Relaxed point defects in Pt2Ge (P-3)

Each is one defect in a periodic cell, named by the atoms that it adds and removes. Nearby atoms may have rearranged, and its site needn't be the most stable one. Unless it was free, the lattice is the bulk crystal's, which may come from another functional.

One Pt vacancy (Ge18Pt35), relaxed in r2SCAN:
53
Lattice="6.6618 0 -7.3178 -3.3309 5.7693 -7.3178 3.3309 5.7693 7.3178" pbc="T T T"
Ge 3.328 5.796 -11.118
Pt 1.08 6.112 -8.272
Pt 4.735 7.598 -8.25
Pt 4.201 3.594 -8.207
Ge 3.353 5.766 -7.381
Ge 3.468 1.941 -6.393
Pt 1.94 3.999 -6.383
Pt 5.606 5.394 -6.396
Pt -1.179 5.512 -6.369
Ge -0.009 7.715 -6.424
Ge 6.644 7.724 -6.431
Pt 2.489 7.874 -6.385
Pt 5.293 9.861 -6.379
Pt 4.352 0.377 -4.603
Pt 1.416 1.816 -4.607
Pt 4.223 3.593 -4.644
Ge -0.004 3.868 -4.564
Pt 1.062 6.108 -4.603
Pt 7.713 6.17 -4.585
Pt -1.83 7.608 -4.554
Pt 4.752 7.574 -4.636
Pt 0.824 9.421 -4.596
Pt 7.517 9.413 -4.585
Ge 3.324 9.632 -4.563
Ge 6.686 3.864 -4.548
Ge 3.339 5.757 -3.741
Ge 3.352 1.938 -2.777
Pt 5.856 2.123 -2.766
Ge 6.646 7.72 -2.764
Pt -0.812 2.123 -2.679
Pt 1.914 4.005 -2.727
Pt 8.56 4.052 -2.689
Pt 5.567 5.429 -2.737
Pt -1.105 5.455 -2.704
Ge 0.012 7.726 -2.731
Pt 2.526 7.893 -2.74
Pt 5.237 9.791 -2.742
Pt 2.214 11.227 -2.705
Pt 1.067 6.153 -0.954
Pt 1.441 1.854 -0.917
Pt 4.163 3.642 -0.944
Ge 0.003 3.874 -0.893
Ge 6.658 3.891 -0.863
Pt 7.68 6.21 -0.893
Pt 4.763 7.573 -0.936
Pt 0.852 9.43 -0.929
Ge 3.344 9.638 -0.871
Ge 3.32 5.778 -0.066
Pt 5.543 5.457 0.946
Pt 2.502 7.893 0.931
Pt 1.847 4.005 0.951
Ge 3.322 5.795 3.576
Ge 3.306 5.838 7.103
